Relaxed surfaces of Tl2Nb3S6 (R32)

Miller indices refer to the conventional cell with roughly a = 5.9 Å, c = 24.3 Å. A slab's termination, or an adsorbate's site, needn't be the most stable one. Unless it was free, the lattice is the bulk crystal's, which may come from another functional.

A (0001) slab (6 Nb, 12 S and 4 Tl atoms), relaxed in r2SCAN:
22
Lattice="5.8765 0 0 -2.9382 5.0892 0 0 0 30.912" pbc="T T F"
Tl 0 0 7.792
S 3.897 0 9.883
S 0.99 1.715 9.883
S -1.948 3.375 9.883
Nb 0 0 11.421
Nb 2.938 1.696 11.424
Nb 0 3.393 11.424
S 3.916 0.006 12.958
S 0.985 1.695 12.958
S 3.914 3.388 12.958
Tl 0 0 15.45
Tl 0 3.393 15.462
S 3.914 0.005 17.954
S 0.985 1.697 17.954
S 3.916 3.387 17.954
Nb 0 0 19.488
Nb 2.938 1.696 19.488
Nb 0 3.393 19.491
S 3.928 0.018 21.029
S 0.99 1.678 21.029
S 3.897 3.393 21.029
Tl 0 3.393 23.12

A (0001) slab (6 Nb, 12 S and 4 Tl atoms), relaxed in r2SCAN with the first 8 atoms held:
22
Lattice="5.8765 0 0 -2.9382 5.0892 0 0 0 28.4261" pbc="T T F"
Nb 0 0 11.43
Nb 2.938 1.696 11.429
Nb 0 3.393 11.429
S 3.924 0 12.966
S 0.976 1.691 12.966
S -1.962 3.398 12.966
Tl 2.938 1.696 15.469
Tl 0 3.393 15.46
Tl 0 0 7.761
Tl 0 3.393 7.759
S 3.905 0.022 9.873
S 1.005 1.696 9.873
S 3.905 3.371 9.873
S 3.925 0 17.903
S 0.975 1.69 17.903
S -1.962 3.4 17.903
Nb 0 0 19.461
Nb 2.938 1.696 19.458
Nb 0 3.393 19.458
S 3.917 0 20.972
S 0.98 1.697 20.972
S -1.958 3.392 20.972
